Relaxed surfaces of AuMn2Co (P4/nmm)

Miller indices refer to the conventional cell with roughly a = 3.1 Å, c = 11.9 Å. A slab's termination, or an adsorbate's site, needn't be the most stable one. Unless it was free, the lattice is the bulk crystal's, which may come from another functional.

A (001) slab (2 Au, 2 Co and 4 Mn atoms), relaxed in r2SCAN:
8
Lattice="3.0307 0 0 0 3.0307 0 0 0 24.5361" pbc="T T F"
Au 2.273 2.273 7.139
Mn 0.758 0.758 8.782
Co 2.273 2.273 10.16
Mn 0.758 0.758 11.516
Mn 2.273 2.273 13.02
Co 0.758 0.758 14.376
Mn 2.273 2.273 15.754
Au 0.758 0.758 17.397

A (001) slab with H added as an adsorbate (8 Au, 8 Co, 1 H and 16 Mn atoms, net moment 0.3 μB), relaxed in r2SCAN with the first 16 atoms held:
33
Lattice="6.0613 0 0 0 6.0613 0 0 0 24.5361" pbc="T T F"
Au 2.273 2.273 5.889
Au 5.304 2.273 5.889
Au 2.273 5.304 5.889
Au 5.304 5.304 5.889
Mn 0.758 0.758 7.532
Mn 3.788 0.758 7.532
Mn 0.758 3.788 7.532
Mn 3.788 3.788 7.532
Co 2.273 2.273 8.91
Co 5.304 2.273 8.91
Co 2.273 5.304 8.91
Co 5.304 5.304 8.91
Mn 0.758 0.758 10.266
Mn 3.788 0.758 10.266
Mn 0.758 3.788 10.266
Mn 3.788 3.788 10.266
Mn 2.273 2.28 11.772
Mn 5.304 2.277 11.772
Mn 2.273 5.297 11.772
Mn 5.304 5.3 11.772
Co 0.766 0.758 13.122
Co 3.78 0.758 13.122
Co 0.749 3.788 13.138
Co 3.797 3.788 13.138
Mn 5.304 2.217 14.5
Mn 2.273 2.264 14.508
Mn 2.273 5.312 14.508
Mn 5.304 5.36 14.5
Au 0.727 3.788 16.109
Au 3.819 3.788 16.109
Au 0.76 0.758 16.215
Au 3.786 0.758 16.215
H 2.273 0.758 17.205

A (001) slab with H added as an adsorbate (8 Au, 8 Co, 1 H and 16 Mn atoms, net moment 0.5 μB), relaxed in r2SCAN with the first 16 atoms held:
33
Lattice="6.0613 0 0 0 6.0613 0 0 0 24.5361" pbc="T T F"
Au 2.273 2.273 5.889
Au 5.304 2.273 5.889
Au 2.273 5.304 5.889
Au 5.304 5.304 5.889
Mn 0.758 0.758 7.532
Mn 3.788 0.758 7.532
Mn 0.758 3.788 7.532
Mn 3.788 3.788 7.532
Co 2.273 2.273 8.91
Co 5.304 2.273 8.91
Co 2.273 5.304 8.91
Co 5.304 5.304 8.91
Mn 0.758 0.758 10.266
Mn 3.788 0.758 10.266
Mn 0.758 3.788 10.266
Mn 3.788 3.788 10.266
Mn 2.276 2.276 11.77
Mn 5.302 2.276 11.77
Mn 2.276 5.302 11.77
Mn 5.302 5.302 11.769
Co 0.758 0.758 13.147
Co 3.789 0.758 13.135
Co 0.758 3.789 13.135
Co 3.789 3.789 13.142
Mn 2.25 2.25 14.505
Mn 5.328 2.251 14.505
Mn 2.251 5.328 14.505
Mn 5.327 5.327 14.504
Au 3.79 0.759 16.126
Au 0.759 3.79 16.126
Au 3.789 3.789 16.098
Au 0.757 0.757 16.274
H 0.753 0.753 17.894

A (001) slab with O added as an adsorbate (8 Au, 8 Co, 16 Mn and 1 O atoms, net moment 0.9 μB), relaxed in r2SCAN with the first 16 atoms held:
33
Lattice="6.0613 0 0 0 6.0613 0 0 0 24.5361" pbc="T T F"
Au 2.273 2.273 5.889
Au 5.304 2.273 5.889
Au 2.273 5.304 5.889
Au 5.304 5.304 5.889
Mn 0.758 0.758 7.532
Mn 3.788 0.758 7.532
Mn 0.758 3.788 7.532
Mn 3.788 3.788 7.532
Co 2.273 2.273 8.91
Co 5.304 2.273 8.91
Co 2.273 5.304 8.91
Co 5.304 5.304 8.91
Mn 0.758 0.758 10.266
Mn 3.788 0.758 10.266
Mn 0.758 3.788 10.266
Mn 3.788 3.788 10.266
Mn 2.273 2.273 11.766
Mn 5.303 2.273 11.765
Mn 2.273 5.303 11.765
Mn 5.303 5.303 11.801
Co 0.754 0.754 13.125
Co 3.791 0.754 13.125
Co 0.754 3.791 13.125
Co 3.791 3.791 13.125
Mn 2.272 2.272 14.463
Mn 5.303 2.272 14.47
Mn 2.272 5.303 14.47
Mn 5.303 5.303 14.623
Au 0.84 0.84 16.099
Au 3.704 0.84 16.099
Au 0.84 3.704 16.099
Au 3.704 3.704 16.099
O 5.303 5.303 16.659

A (001) slab (8 Au, 8 Co and 16 Mn atoms), relaxed in r2SCAN with the first 16 atoms held:
32
Lattice="6.0613 0 0 0 6.0613 0 0 0 24.5361" pbc="T T F"
Au 2.273 2.273 5.889
Au 5.304 2.273 5.889
Au 2.273 5.304 5.889
Au 5.304 5.304 5.889
Mn 0.758 0.758 7.532
Mn 3.788 0.758 7.532
Mn 0.758 3.788 7.532
Mn 3.788 3.788 7.532
Co 2.273 2.273 8.91
Co 5.304 2.273 8.91
Co 2.273 5.304 8.91
Co 5.304 5.304 8.91
Mn 0.758 0.758 10.266
Mn 3.788 0.758 10.266
Mn 0.758 3.788 10.266
Mn 3.788 3.788 10.266
Mn 2.273 2.273 11.77
Mn 5.303 2.273 11.77
Mn 2.273 5.303 11.77
Mn 5.303 5.303 11.77
Co 0.757 0.757 13.127
Co 3.789 0.757 13.128
Co 0.757 3.789 13.128
Co 3.789 3.789 13.129
Mn 2.273 2.273 14.5
Mn 5.304 2.272 14.502
Mn 2.272 5.304 14.502
Mn 5.304 5.304 14.506
Au 0.76 0.76 16.143
Au 3.786 0.76 16.143
Au 0.76 3.786 16.143
Au 3.786 3.786 16.142
